Relaxed structures: Ia-3 Mg3P2(100) on Pnma BiCuS2(001)

1 cell of Mg3P2(100) on 6 of BiCuS2(001), with [010] along [010]; the film is strained by +3.2% and −2.5% in the plane and −0.2% along its normal. The learned potential PET-MAD placed the film on the substrate, for up to three pairs of terminations. DFT then relaxed up to 6 Å on each side of the interface, with the rest of the substrate held and the rest of the film rigid, and the same atoms of each slab alone.

The interface (48 Bi, 48 Cu, 96 Mg, 64 P and 96 S atoms), relaxed in r2SCAN+rVV10:
352
Lattice="11.6752 0 0 0 12.3573 0 0 0 67.2" pbc="T T F"
S 2.918 5.334 6.974
S 6.81 5.334 6.974
S 10.702 5.334 6.974
S 2.918 11.513 6.974
S 6.81 11.513 6.974
S 10.702 11.513 6.974
Cu 2.921 1.258 7.669
Cu 6.813 1.258 7.669
Cu 10.704 1.258 7.669
Cu 2.921 7.437 7.669
Cu 6.813 7.437 7.669
Cu 10.704 7.437 7.669
S 0.976 2.244 8.149
S 4.867 2.244 8.149
S 8.759 2.244 8.149
S 0.976 8.422 8.149
S 4.867 8.422 8.149
S 8.759 8.422 8.149
Bi 0.972 4.765 8.672
Bi 4.864 4.765 8.672
Bi 8.756 4.765 8.672
Bi 0.972 10.944 8.672
Bi 4.864 10.944 8.672
Bi 8.756 10.944 8.672
Bi 2.916 1.469 10.65
Bi 6.807 1.469 10.65
Bi 10.699 1.469 10.65
Bi 2.916 7.648 10.65
Bi 6.807 7.648 10.65
Bi 10.699 7.648 10.65
S 2.918 3.982 11.127
S 6.81 3.982 11.127
S 10.702 3.982 11.127
S 2.918 10.161 11.127
S 6.81 10.161 11.127
S 10.702 10.161 11.127
Cu 0.973 4.657 12.188
Cu 4.865 4.657 12.188
Cu 8.756 4.657 12.188
Cu 0.973 10.836 12.188
Cu 4.865 10.836 12.188
Cu 8.756 10.836 12.188
S 0.973 0.754 12.302
S 4.865 0.754 12.302
S 8.756 0.754 12.302
S 0.973 6.933 12.302
S 4.865 6.933 12.302
S 8.756 6.933 12.302
S 0.973 3.844 14.319
S 4.865 3.844 14.319
S 8.756 3.844 14.319
S 0.973 10.022 14.319
S 4.865 10.022 14.319
S 8.756 10.022 14.319
Cu 0.973 1.568 14.434
Cu 4.865 1.568 14.434
Cu 8.756 1.568 14.434
Cu 0.973 7.747 14.434
Cu 4.865 7.747 14.434
Cu 8.756 7.747 14.434
S 2.919 0.854 15.485
S 6.811 0.854 15.485
S 10.702 0.854 15.485
S 2.919 7.033 15.485
S 6.811 7.033 15.485
S 10.702 7.033 15.485
Bi 2.919 4.52 16.017
Bi 6.811 4.52 16.017
Bi 10.702 4.52 16.017
Bi 2.919 10.699 16.017
Bi 6.811 10.699 16.017
Bi 10.702 10.699 16.017
Bi 0.973 1.659 17.797
Bi 4.865 1.659 17.797
Bi 8.756 1.659 17.797
Bi 0.973 7.837 17.797
Bi 4.865 7.837 17.797
Bi 8.756 7.837 17.797
S 0.973 5.324 18.329
S 4.865 5.324 18.329
S 8.756 5.324 18.329
S 0.973 11.503 18.329
S 4.865 11.503 18.329
S 8.756 11.503 18.329
Cu 2.919 4.611 19.38
Cu 6.811 4.611 19.38
Cu 10.702 4.611 19.38
Cu 2.919 10.789 19.38
Cu 6.811 10.789 19.38
Cu 10.702 10.789 19.38
S 2.919 2.335 19.494
S 6.811 2.335 19.494
S 10.702 2.335 19.494
S 2.919 8.514 19.494
S 6.811 8.514 19.494
S 10.702 8.514 19.494
S 2.919 5.424 21.511
S 6.811 5.424 21.511
S 10.702 5.424 21.511
S 2.919 11.603 21.511
S 6.811 11.603 21.511
S 10.702 11.603 21.511
Cu 2.919 1.521 21.626
Cu 6.811 1.521 21.626
Cu 10.702 1.521 21.626
Cu 2.919 7.7 21.626
Cu 6.811 7.7 21.626
Cu 10.702 7.7 21.626
S 0.973 2.235 22.677
S 4.865 2.235 22.677
S 8.756 2.235 22.677
S 0.973 8.414 22.677
S 4.865 8.414 22.677
S 8.756 8.414 22.677
Bi 0.973 4.748 23.209
Bi 4.865 4.748 23.209
Bi 8.756 4.748 23.209
Bi 0.973 10.927 23.209
Bi 4.865 10.927 23.209
Bi 8.756 10.927 23.209
Bi 2.919 1.431 24.989
Bi 6.811 1.431 24.989
Bi 10.702 1.431 24.989
Bi 2.919 7.609 24.989
Bi 6.811 7.609 24.989
Bi 10.702 7.609 24.989
S 2.919 3.944 25.521
S 6.811 3.944 25.521
S 10.702 3.944 25.521
S 2.919 10.122 25.521
S 6.811 10.122 25.521
S 10.702 10.122 25.521
Cu 0.973 4.657 26.572
Cu 4.865 4.657 26.572
Cu 8.756 4.657 26.572
Cu 0.973 10.836 26.572
Cu 4.865 10.836 26.572
Cu 8.756 10.836 26.572
S 0.973 0.754 26.686
S 4.865 0.754 26.686
S 8.756 0.754 26.686
S 0.973 6.933 26.686
S 4.865 6.933 26.686
S 8.756 6.933 26.686
S 0.973 3.844 28.703
S 4.865 3.844 28.703
S 8.756 3.844 28.703
S 0.973 10.022 28.703
S 4.865 10.022 28.703
S 8.756 10.022 28.703
Cu 0.973 1.568 28.818
Cu 4.865 1.568 28.818
Cu 8.756 1.568 28.818
Cu 0.973 7.747 28.818
Cu 4.865 7.747 28.818
Cu 8.756 7.747 28.818
S 10.761 7.018 29.739
S 6.782 6.989 29.808
S 2.918 0.821 29.905
S 6.853 0.868 29.96
S 10.709 0.943 30.011
S 2.901 7.081 29.959
Bi 2.901 4.547 30.318
Bi 6.848 4.51 30.429
Bi 10.65 4.538 30.396
Bi 2.939 10.653 30.411
Bi 6.85 10.678 30.37
Bi 10.739 10.696 30.419
Bi 0.767 1.929 31.833
Bi 9.187 7.914 31.952
S 8.816 5.364 32.349
Bi 5.029 7.616 32.288
Bi 4.802 1.687 32.351
S 5.013 11.441 32.716
Bi 8.44 0.603 32.879
S 0.266 10.699 32.933
S 4.855 5.131 33.025
Bi 0.409 7.766 33.2
S 10.369 2.478 33.614
S 7.185 8.161 33.674
Cu 2.791 4.402 33.813
S 6.823 2.312 33.907
Cu 6.869 4.683 34.057
Mg 1.325 0.257 34.17
Cu 10.177 4.829 34.223
S 3.145 2.196 34.278
Cu 6.327 10.193 34.268
S 0.8 5.34 34.387
S 3.497 8.326 34.407
Cu 10.266 10.401 34.359
Cu 3.782 10.663 34.384
S 8.382 11.365 35.016
P 11.187 1.696 35.417
S 10.994 8.411 35.528
P 8.387 5.178 35.663
P 5.075 8.818 35.782
P 2.426 11.45 35.983
Mg 6.516 6.844 36.406
Mg 3.987 0.965 36.563
Mg 1.047 6.591 36.599
Mg 9.501 0.421 36.78
Mg 10.147 3.647 36.758
Mg 0.694 9.919 36.829
Mg 6.897 10.353 36.837
Mg 9.55 6.95 37.035
Mg 7.044 3.891 37.332
Mg 1.125 0.738 37.384
Mg 3.756 10.012 37.525
P 7.948 8.524 38.209
P 8.572 2.22 38.341
P 2.735 2.327 38.297
P 5.386 5.433 38.251
P 11.175 5.4 38.299
P 2.058 8.335 38.317
P 5.418 11.769 38.276
P 11.113 11.526 38.364
Mg 1.068 3.732 39.53
Mg 3.838 6.985 39.519
Mg 6.882 0.912 39.638
Mg 9.616 9.853 39.571
Mg 4.197 3.801 39.796
Mg 6.957 6.701 39.798
Mg 3.699 0.591 39.864
Mg 9.577 4.066 39.881
Mg 6.506 9.998 39.937
Mg 1.103 10.195 39.91
Mg 9.994 0.782 40.008
Mg 0.676 6.946 39.976
P 2.423 5.385 41.022
P 8.257 11.562 41.026
P 5.34 2.007 41.311
P 11.181 2.584 41.306
P 5.337 8.182 41.306
P 11.18 8.763 41.311
P 8.258 5.385 41.59
P 2.423 11.563 41.596
Mg 6.951 0.52 42.743
Mg 0.696 0.813 42.668
Mg 6.53 3.786 42.665
Mg 1.122 4.074 42.741
Mg 3.721 6.695 42.743
Mg 9.988 6.984 42.666
Mg 4.147 9.957 42.666
Mg 9.564 10.252 42.742
Mg 3.828 0.868 43.065
Mg 9.663 3.724 43.058
Mg 6.851 7.049 43.06
Mg 1.021 9.9 43.062
P 2.15 2.299 44.294
P 7.987 2.297 44.292
P 5.338 5.385 44.294
P 11.176 5.385 44.295
P 2.693 8.472 44.297
P 8.531 8.473 44.293
P 5.343 11.563 44.296
P 11.181 11.562 44.295
Mg 9.664 0.868 45.523
Mg 3.828 3.723 45.531
Mg 1.013 7.045 45.529
Mg 6.856 9.9 45.526
Mg 1.119 0.523 45.846
Mg 6.96 4.074 45.847
Mg 9.556 6.696 45.848
Mg 3.728 10.25 45.846
Mg 6.536 0.814 45.922
Mg 0.69 3.785 45.926
Mg 4.147 6.985 45.925
Mg 9.987 9.957 45.923
P 2.419 5.384 46.998
P 8.261 11.564 46.994
P 11.175 2.004 47.277
P 5.342 2.585 47.283
P 11.177 8.186 47.283
P 5.343 8.763 47.278
P 8.261 5.385 47.568
P 2.42 11.564 47.562
Mg 4.15 0.805 48.638
Mg 9.985 3.778 48.638
Mg 6.534 6.992 48.64
Mg 0.693 9.965 48.637
Mg 9.559 0.516 48.715
Mg 3.727 4.073 48.714
Mg 1.113 6.699 48.714
Mg 6.959 10.252 48.713
Mg 1.013 0.87 49.032
Mg 6.858 3.721 49.034
Mg 9.666 7.046 49.036
Mg 3.826 9.902 49.029
P 2.693 2.294 50.265
P 8.531 2.294 50.269
P 5.344 5.383 50.267
P 11.18 5.385 50.268
P 2.15 8.476 50.264
P 7.988 8.478 50.266
P 5.338 11.563 50.267
P 11.176 11.563 50.265
Mg 6.851 0.867 51.501
Mg 1.019 3.722 51.498
Mg 3.826 7.046 51.495
Mg 9.666 9.902 51.502
Mg 3.718 0.518 51.82
Mg 9.566 4.071 51.818
Mg 6.956 6.702 51.818
Mg 1.122 10.253 51.819
Mg 9.984 0.806 51.897
Mg 4.149 3.778 51.895
Mg 0.698 6.993 51.894
Mg 6.527 9.964 51.898
P 2.423 5.385 52.966
P 8.257 11.562 52.97
P 5.337 8.182 53.249
P 5.34 2.007 53.255
P 11.181 2.584 53.25
P 11.18 8.763 53.254
P 8.258 5.385 53.534
P 2.423 11.563 53.54
Mg 6.602 3.761 54.523
Mg 3.657 6.805 54.641
Mg 9.933 7.011 54.608
Mg 6.86 0.523 54.732
Mg 0.638 0.793 54.7
Mg 1.136 4.039 54.677
Mg 4.267 10.004 54.669
Mg 9.649 10.235 54.765
Mg 3.774 1.059 54.935
Mg 1.043 9.668 54.912
Mg 9.714 3.781 55.023
Mg 6.831 7.03 54.964
P 5.325 5.348 56.128
P 8.048 2.303 56.19
P 11.203 5.476 56.244
P 8.418 8.478 56.159
P 2.057 2.249 56.349
P 2.793 8.611 56.41
P 11.498 11.398 56.365
P 5.089 11.747 56.382
Mg 2.483 11.35 56.795
Mg 9.565 0.518 57.151
Mg 7.049 10.271 57.208
Mg 3.888 3.583 57.465
Mg 6.871 3.984 57.637
Mg 4 6.773 57.649
Mg 0.898 4.048 57.704
Mg 9.752 7.049 57.779
Mg 1.017 7.388 57.984
Mg 6.539 0.811 58.118
Mg 10.189 10.075 58.313
P 8.295 11.622 58.824
P 2.464 5.436 59.053
P 5.554 2.768 59.275
P 10.983 8.13 59.502
Mg 4.063 4.229 60.319

The strained slab of Ia-3 Mg3P2(100) alone (96 Mg and 64 P atoms), relaxed in r2SCAN+rVV10:
160
Lattice="11.6752 0 0 0 12.3573 0 0 0 40.32" pbc="T T F"
Mg 0.783 0.314 7.063
P 5.518 8.765 7.902
P 10.996 1.796 8.136
P 2.352 11.463 8.385
P 8.228 5.267 8.57
Mg 6.358 6.84 9.099
Mg 9.979 3.713 9.325
Mg 3.805 9.513 9.421
Mg 3.937 0.474 9.724
Mg 6.732 9.82 9.668
Mg 9.663 0.579 9.769
Mg 0.831 10.109 9.782
Mg 0.968 0.933 9.941
Mg 9.452 6.604 10.213
Mg 6.968 4.026 10.253
Mg 2.375 5.504 10.608
P 2.053 8.29 11.028
P 2.789 2.293 11.075
P 11.423 5.153 11.052
P 5.045 5.489 11.062
P 8.462 2.234 11.243
P 5.312 11.424 11.198
P 8.105 8.41 11.277
P 11.189 11.552 11.298
Mg 6.803 0.752 12.418
Mg 1.068 3.481 12.494
Mg 3.806 7.212 12.503
Mg 9.688 9.867 12.478
Mg 4.209 3.743 12.737
Mg 9.652 4.02 12.697
Mg 6.874 6.645 12.662
Mg 3.708 0.489 12.75
Mg 0.589 6.889 12.76
Mg 6.583 9.882 12.824
Mg 1.19 10.1 12.781
Mg 9.915 0.778 12.901
P 2.426 5.33 13.901
P 8.259 11.507 13.905
P 5.342 1.952 14.19
P 11.183 2.529 14.185
P 5.34 8.127 14.185
P 11.183 8.708 14.19
P 8.26 5.33 14.469
P 2.426 11.508 14.475
Mg 0.699 0.758 15.547
Mg 6.533 3.731 15.544
Mg 9.991 6.929 15.545
Mg 4.15 9.902 15.545
Mg 6.954 0.465 15.622
Mg 1.125 4.019 15.62
Mg 3.724 6.64 15.622
Mg 9.567 10.196 15.621
Mg 3.831 0.812 15.944
Mg 9.666 3.668 15.937
Mg 6.854 6.994 15.939
Mg 1.024 9.845 15.941
P 2.153 2.244 17.174
P 7.99 2.242 17.171
P 5.341 5.329 17.173
P 11.179 5.329 17.174
P 2.696 8.417 17.176
P 8.534 8.417 17.172
P 5.345 11.508 17.175
P 11.184 11.506 17.174
Mg 9.667 0.812 18.402
Mg 3.831 3.668 18.41
Mg 1.016 6.99 18.408
Mg 6.859 9.845 18.405
Mg 1.121 0.468 18.725
Mg 6.962 4.019 18.726
Mg 9.558 6.641 18.727
Mg 3.731 10.194 18.725
Mg 6.539 0.759 18.801
Mg 0.693 3.73 18.805
Mg 4.15 6.929 18.804
Mg 9.989 9.902 18.802
P 2.422 5.328 19.877
P 8.263 11.509 19.873
P 11.178 1.948 20.156
P 5.345 2.529 20.162
P 11.18 8.131 20.162
P 5.346 8.708 20.157
P 8.264 5.329 20.447
P 2.423 11.509 20.441
Mg 4.153 0.75 21.517
Mg 9.988 3.723 21.517
Mg 6.537 6.937 21.519
Mg 0.695 9.909 21.516
Mg 9.562 0.461 21.594
Mg 3.73 4.018 21.593
Mg 1.116 6.643 21.594
Mg 6.962 10.197 21.592
Mg 1.016 0.815 21.911
Mg 6.861 3.666 21.913
Mg 9.669 6.991 21.916
Mg 3.829 9.847 21.909
P 2.696 2.239 23.144
P 8.534 2.238 23.148
P 5.346 5.328 23.146
P 11.183 5.329 23.147
P 2.153 8.421 23.143
P 7.99 8.423 23.145
P 5.341 11.508 23.146
P 11.179 11.508 23.145
Mg 6.854 0.811 24.38
Mg 1.022 3.666 24.377
Mg 3.829 6.991 24.374
Mg 9.668 9.846 24.381
Mg 3.721 0.463 24.699
Mg 9.568 4.016 24.697
Mg 6.959 6.647 24.697
Mg 1.125 10.198 24.698
Mg 9.987 0.751 24.776
Mg 4.152 3.723 24.774
Mg 0.701 6.938 24.773
Mg 6.53 9.908 24.777
P 2.426 5.33 25.845
P 8.259 11.507 25.849
P 5.342 1.952 26.134
P 11.183 2.529 26.129
P 5.34 8.127 26.128
P 11.183 8.708 26.134
P 8.26 5.33 26.413
P 2.426 11.508 26.419
Mg 6.605 3.705 27.402
Mg 3.659 6.75 27.52
Mg 9.935 6.956 27.487
Mg 4.27 9.948 27.548
Mg 6.863 0.467 27.611
Mg 0.641 0.738 27.579
Mg 1.139 3.984 27.556
Mg 9.651 10.18 27.644
Mg 3.777 1.004 27.814
Mg 6.834 6.975 27.843
Mg 1.046 9.613 27.791
Mg 9.717 3.726 27.902
P 5.327 5.292 29.007
P 8.42 8.423 29.038
P 8.05 2.247 29.069
P 11.206 5.42 29.123
P 2.059 2.193 29.229
P 11.501 11.342 29.244
P 2.796 8.555 29.289
P 5.092 11.691 29.261
Mg 2.486 11.295 29.674
Mg 9.568 0.463 30.03
Mg 7.052 10.216 30.087
Mg 3.891 3.527 30.344
Mg 6.874 3.929 30.516
Mg 4.003 6.718 30.528
Mg 0.901 3.993 30.583
Mg 9.755 6.994 30.658
Mg 1.02 7.332 30.863
Mg 6.542 0.756 30.997
Mg 10.192 10.019 31.192
P 8.298 11.567 31.703
P 2.466 5.381 31.932
P 5.557 2.713 32.154
P 10.986 8.074 32.381
Mg 4.066 4.174 33.198

The interface (48 Bi, 48 Cu, 96 Mg, 64 P and 96 S atoms), relaxed in r2SCAN+rVV10:
352
Lattice="11.6752 0 0 0 12.3573 0 0 0 69.12" pbc="T T F"
S 2.918 5.334 7.324
S 6.81 5.334 7.324
S 10.702 5.334 7.324
S 2.918 11.513 7.324
S 6.81 11.513 7.324
S 10.702 11.513 7.324
Cu 2.921 1.258 8.019
Cu 6.813 1.258 8.019
Cu 10.704 1.258 8.019
Cu 2.921 7.437 8.019
Cu 6.813 7.437 8.019
Cu 10.704 7.437 8.019
S 0.976 2.244 8.499
S 4.867 2.244 8.499
S 8.759 2.244 8.499
S 0.976 8.422 8.499
S 4.867 8.422 8.499
S 8.759 8.422 8.499
Bi 0.972 4.765 9.022
Bi 4.864 4.765 9.022
Bi 8.756 4.765 9.022
Bi 0.972 10.944 9.022
Bi 4.864 10.944 9.022
Bi 8.756 10.944 9.022
Bi 2.916 1.469 11
Bi 6.807 1.469 11
Bi 10.699 1.469 11
Bi 2.916 7.648 11
Bi 6.807 7.648 11
Bi 10.699 7.648 11
S 2.918 3.982 11.477
S 6.81 3.982 11.477
S 10.702 3.982 11.477
S 2.918 10.161 11.477
S 6.81 10.161 11.477
S 10.702 10.161 11.477
Cu 0.973 4.657 12.538
Cu 4.865 4.657 12.538
Cu 8.756 4.657 12.538
Cu 0.973 10.836 12.538
Cu 4.865 10.836 12.538
Cu 8.756 10.836 12.538
S 0.973 0.754 12.652
S 4.865 0.754 12.652
S 8.756 0.754 12.652
S 0.973 6.933 12.652
S 4.865 6.933 12.652
S 8.756 6.933 12.652
S 0.973 3.844 14.669
S 4.865 3.844 14.669
S 8.756 3.844 14.669
S 0.973 10.022 14.669
S 4.865 10.022 14.669
S 8.756 10.022 14.669
Cu 0.973 1.568 14.784
Cu 4.865 1.568 14.784
Cu 8.756 1.568 14.784
Cu 0.973 7.747 14.784
Cu 4.865 7.747 14.784
Cu 8.756 7.747 14.784
S 2.919 0.854 15.835
S 6.811 0.854 15.835
S 10.702 0.854 15.835
S 2.919 7.033 15.835
S 6.811 7.033 15.835
S 10.702 7.033 15.835
Bi 2.919 4.52 16.367
Bi 6.811 4.52 16.367
Bi 10.702 4.52 16.367
Bi 2.919 10.699 16.367
Bi 6.811 10.699 16.367
Bi 10.702 10.699 16.367
Bi 0.973 1.659 18.147
Bi 4.865 1.659 18.147
Bi 8.756 1.659 18.147
Bi 0.973 7.837 18.147
Bi 4.865 7.837 18.147
Bi 8.756 7.837 18.147
S 0.973 5.324 18.679
S 4.865 5.324 18.679
S 8.756 5.324 18.679
S 0.973 11.503 18.679
S 4.865 11.503 18.679
S 8.756 11.503 18.679
Cu 2.919 4.611 19.73
Cu 6.811 4.611 19.73
Cu 10.702 4.611 19.73
Cu 2.919 10.789 19.73
Cu 6.811 10.789 19.73
Cu 10.702 10.789 19.73
S 2.919 2.335 19.845
S 6.811 2.335 19.845
S 10.702 2.335 19.845
S 2.919 8.514 19.845
S 6.811 8.514 19.845
S 10.702 8.514 19.845
S 2.919 5.424 21.861
S 6.811 5.424 21.861
S 10.702 5.424 21.861
S 2.919 11.603 21.861
S 6.811 11.603 21.861
S 10.702 11.603 21.861
Cu 2.919 1.521 21.976
Cu 6.811 1.521 21.976
Cu 10.702 1.521 21.976
Cu 2.919 7.7 21.976
Cu 6.811 7.7 21.976
Cu 10.702 7.7 21.976
S 0.973 2.235 23.027
S 4.865 2.235 23.027
S 8.756 2.235 23.027
S 0.973 8.414 23.027
S 4.865 8.414 23.027
S 8.756 8.414 23.027
Bi 0.973 4.748 23.559
Bi 4.865 4.748 23.559
Bi 8.756 4.748 23.559
Bi 0.973 10.927 23.559
Bi 4.865 10.927 23.559
Bi 8.756 10.927 23.559
Bi 2.919 1.431 25.339
Bi 6.811 1.431 25.339
Bi 10.702 1.431 25.339
Bi 2.919 7.609 25.339
Bi 6.811 7.609 25.339
Bi 10.702 7.609 25.339
S 2.919 3.944 25.871
S 6.811 3.944 25.871
S 10.702 3.944 25.871
S 2.919 10.122 25.871
S 6.811 10.122 25.871
S 10.702 10.122 25.871
Cu 0.973 4.657 26.922
Cu 4.865 4.657 26.922
Cu 8.756 4.657 26.922
Cu 0.973 10.836 26.922
Cu 4.865 10.836 26.922
Cu 8.756 10.836 26.922
S 0.973 0.754 27.037
S 4.865 0.754 27.037
S 8.756 0.754 27.037
S 0.973 6.933 27.037
S 4.865 6.933 27.037
S 8.756 6.933 27.037
S 0.973 3.844 29.054
S 4.865 3.844 29.054
S 8.756 3.844 29.054
S 0.973 10.022 29.054
S 4.865 10.022 29.054
S 8.756 10.022 29.054
Cu 0.973 1.568 29.168
Cu 4.865 1.568 29.168
Cu 8.756 1.568 29.168
Cu 0.973 7.747 29.168
Cu 4.865 7.747 29.168
Cu 8.756 7.747 29.168
S 6.8 0.929 30.197
S 10.706 0.905 30.244
S 2.892 6.976 30.229
S 6.827 6.987 30.175
S 10.747 6.976 30.214
S 2.909 0.915 30.251
Bi 10.707 4.449 30.743
Bi 6.802 4.453 30.716
Bi 2.909 10.771 30.697
Bi 6.841 10.814 30.688
Bi 2.891 4.438 30.789
Bi 10.701 10.781 30.82
Bi 4.829 7.86 32.136
Bi 8.923 7.812 32.331
Bi 8.724 1.757 32.669
Bi 1.016 7.714 32.749
Bi 4.777 1.821 32.758
Bi 0.949 1.612 32.92
S 8.84 11.574 33.104
S 8.835 5.365 33.177
S 4.861 5.495 33.227
S 1.185 5.216 33.322
S 4.773 11.643 33.251
S 0.736 11.428 33.393
Cu 6.793 10.81 33.518
Cu 6.821 4.494 33.639
Cu 10.816 4.407 33.697
Cu 2.8 10.665 33.683
S 6.823 8.591 33.842
S 3.084 8.505 34.232
S 10.615 8.393 34.326
S 6.791 2.387 34.375
S 10.62 2.311 34.455
S 2.906 2.216 34.562
Cu 10.569 10.72 34.675
Cu 2.837 4.471 34.82
Mg 4.965 6.979 35.442
Mg 8.438 9.001 35.701
P 3.564 5.407 36.733
P 9.619 10.869 36.75
P 0.834 1.938 37.073
P 6.665 7.942 37.128
Mg 10.67 0.446 37.951
Mg 2.648 3.438 38.046
Mg 11.103 9.621 38.297
Mg 8.252 6.522 38.44
Mg 2.186 6.598 38.368
Mg 5.131 9.473 38.419
Mg 5.237 6.184 38.564
Mg 8.112 9.813 38.62
Mg 2.049 0.563 38.779
Mg 11.305 3.221 38.849
P 9.697 8.067 39.745
P 9.606 1.761 39.825
P 3.775 1.966 39.795
P 7.007 4.972 39.827
P 3.737 7.971 39.806
P 0.679 11.108 39.809
P 6.356 11.073 39.801
P 1.063 4.974 39.853
Mg 8.054 0.186 41.031
Mg 5.327 3.505 41.039
Mg 11.109 6.391 41.102
Mg 2.291 9.674 41.085
Mg 4.921 0.285 41.304
Mg 11.213 0.549 41.349
Mg 8.447 3.423 41.324
Mg 2.189 3.148 41.367
Mg 7.958 6.685 41.432
Mg 5.429 9.37 41.431
Mg 2.55 6.4 41.514
Mg 10.856 9.67 41.482
P 6.697 1.85 42.53
P 0.856 8.03 42.534
P 3.78 4.651 42.814
P 9.614 5.228 42.819
P 3.779 10.829 42.819
P 9.612 11.41 42.813
P 0.857 1.85 43.098
P 6.697 8.029 43.104
Mg 2.587 0.251 44.174
Mg 5.396 3.161 44.249
Mg 10.805 3.449 44.173
Mg 4.971 6.422 44.176
Mg 8.422 9.636 44.174
Mg 7.996 0.54 44.251
Mg 11.225 6.715 44.251
Mg 2.164 9.341 44.25
Mg 11.125 0.186 44.568
Mg 2.263 3.511 44.566
Mg 8.103 6.367 44.572
Mg 5.295 9.693 44.57
P 3.775 1.851 45.803
P 9.613 1.85 45.801
P 0.587 4.938 45.8
P 6.424 4.936 45.802
P 3.78 8.031 45.803
P 9.617 8.029 45.804
P 1.13 11.12 45.801
P 6.968 11.12 45.805
Mg 5.288 0.19 47.037
Mg 8.102 3.512 47.038
Mg 2.263 6.367 47.031
Mg 11.131 9.692 47.034
Mg 8.421 0.25 47.433
Mg 2.155 0.539 47.356
Mg 11.234 3.161 47.355
Mg 4.964 3.45 47.434
Mg 10.81 6.421 47.43
Mg 5.393 6.712 47.354
Mg 8.002 9.343 47.354
Mg 2.586 9.636 47.431
P 6.693 1.851 48.506
P 0.86 8.028 48.502
P 9.617 4.651 48.791
P 3.774 5.231 48.785
P 9.617 10.829 48.786
P 3.776 11.406 48.791
P 0.86 1.851 49.076
P 6.694 8.028 49.07
Mg 10.808 0.243 50.148
Mg 2.584 3.457 50.146
Mg 8.425 6.43 50.146
Mg 4.967 9.628 50.145
Mg 5.388 0.536 50.222
Mg 8.001 3.162 50.222
Mg 2.158 6.719 50.223
Mg 11.234 9.34 50.221
Mg 2.265 0.189 50.544
Mg 11.133 3.514 50.542
Mg 5.288 6.365 50.54
Mg 8.1 9.69 50.537
P 3.779 1.85 51.776
P 9.618 1.852 51.775
P 1.13 4.941 51.777
P 6.968 4.941 51.773
P 3.775 8.029 51.773
P 9.613 8.029 51.775
P 0.587 11.114 51.774
P 6.424 11.116 51.772
Mg 8.101 0.189 53.003
Mg 5.293 3.513 53.006
Mg 11.125 6.369 53.009
Mg 2.265 9.691 53.01
Mg 11.231 0.533 53.326
Mg 2.165 3.164 53.326
Mg 7.992 6.717 53.328
Mg 5.396 9.339 53.326
Mg 4.973 0.242 53.402
Mg 8.423 3.457 53.403
Mg 2.584 6.429 53.404
Mg 10.802 9.629 53.406
P 6.697 1.85 54.474
P 0.856 8.03 54.478
P 3.78 4.651 54.758
P 9.614 5.228 54.763
P 3.779 10.829 54.762
P 9.612 11.41 54.757
P 0.857 1.85 55.042
P 6.697 8.029 55.048
Mg 2.532 0.216 56.053
Mg 7.963 0.506 56.14
Mg 5.429 3.198 56.135
Mg 10.856 3.482 56.056
Mg 11.197 6.721 56.212
Mg 2.194 9.337 56.209
Mg 4.915 6.458 56.288
Mg 8.474 9.602 56.285
Mg 11.088 0.215 56.489
Mg 2.301 3.486 56.484
Mg 8.041 6.394 56.502
Mg 5.349 9.666 56.505
P 0.663 4.9 57.703
P 9.594 7.901 57.745
P 3.794 8.157 57.746
P 1.055 11.156 57.704
P 3.77 1.801 57.776
P 9.623 1.901 57.785
P 6.372 4.87 57.782
P 7.018 11.184 57.786
Mg 8.461 4.043 58.736
Mg 2.059 6.703 58.746
Mg 11.324 9.358 58.74
Mg 4.928 12.03 58.738
Mg 2.142 0.444 59.189
Mg 8.047 0.559 59.198
Mg 5.339 3.142 59.194
Mg 11.241 3.272 59.199
Mg 10.758 6.603 59.589
Mg 2.624 9.47 59.578
P 0.853 8.036 60.456
P 9.935 4.604 60.776
P 3.437 11.469 60.771
P 6.684 1.843 60.941
Mg 5.129 0.275 61.809
Mg 8.309 3.342 61.799
